Relaxed surfaces of Ba2Sc8In2Si2O3 (I4/mmm)

Miller indices refer to the conventional cell with roughly a = 4.4 Å, c = 35.3 Å. A slab's termination, or an adsorbate's site, needn't be the most stable one. Unless it was free, the lattice is the bulk crystal's, which may come from another functional.

A (001) slab (2 Ba, 2 In, 3 O, 8 Sc and 2 Si atoms), relaxed in r2SCAN:
17
Lattice="4.4201 0 0 0 4.4201 0 0 0 30.8539" pbc="T T F"
Ba 0 0 7.818
Si 2.21 2.21 9.126
Sc 2.21 0 10.851
Sc 0 2.21 10.851
O 0 0 11.045
Sc 0 0 13.217
In 2.21 2.21 13.201
O 0 0 15.427
Sc 2.21 0 15.427
Sc 0 2.21 15.427
Sc 0 0 17.637
In 2.21 2.21 17.653
O 0 0 19.809
Sc 2.21 0 20.003
Sc 0 2.21 20.003
Si 2.21 2.21 21.728
Ba 0 0 23.036

A (001) slab with Ba2 beyond the crystal's formula (6 Ba, 4 In, 6 O, 16 Sc and 4 Si atoms), relaxed in r2SCAN:
36
Lattice="4.4201 0 0 0 8.8402 0 0 0 36.0227" pbc="T T F"
Ba 0 0 6.869
Ba 2.21 2.207 10.303
Ba 2.21 6.633 10.303
Si 0 0 11.711
Si 0 4.42 11.747
Sc 2.21 0 13.42
Sc 0 2.204 13.409
Sc 2.21 4.42 13.402
Sc 0 6.637 13.409
O 2.21 2.206 13.638
O 2.21 6.634 13.638
In 0 0 15.782
Sc 2.21 2.211 15.795
In 0 4.42 15.791
Sc 2.21 6.629 15.795
Sc 2.21 0 18.009
Sc 0 2.21 18.011
O 2.21 2.21 18.011
Sc 2.21 4.42 18.013
Sc 0 6.63 18.011
O 2.21 6.63 18.011
In 0 0 20.232
Sc 2.21 2.209 20.228
In 0 4.42 20.24
Sc 2.21 6.631 20.228
O 2.21 2.214 22.384
O 2.21 6.626 22.384
Sc 2.21 0 22.62
Sc 0 2.216 22.614
Sc 2.21 4.42 22.603
Sc 0 6.624 22.614
Si 0 0 24.276
Si 0 4.42 24.312
Ba 2.21 2.213 25.72
Ba 2.21 6.627 25.72
Ba 0 4.42 29.154

A (001) slab with Ba2 beyond the crystal's formula (4 Ba, 2 In, 3 O, 8 Sc and 2 Si atoms), relaxed in r2SCAN:
19
Lattice="4.4201 0 0 0 4.4201 0 0 0 36.0227" pbc="T T F"
Ba 0 0 6.762
Ba 2.21 2.21 10.28
Si 0 0 11.726
Sc 2.21 0 13.405
Sc 0 2.21 13.405
O 2.21 2.21 13.647
In 0 0 15.784
Sc 2.21 2.21 15.795
Sc 2.21 0 18.011
Sc 0 2.21 18.011
O 2.21 2.21 18.011
In 0 0 20.239
Sc 2.21 2.21 20.228
O 2.21 2.21 22.375
Sc 2.21 0 22.617
Sc 0 2.21 22.617
Si 0 0 24.297
Ba 2.21 2.21 25.743
Ba 0 0 29.261
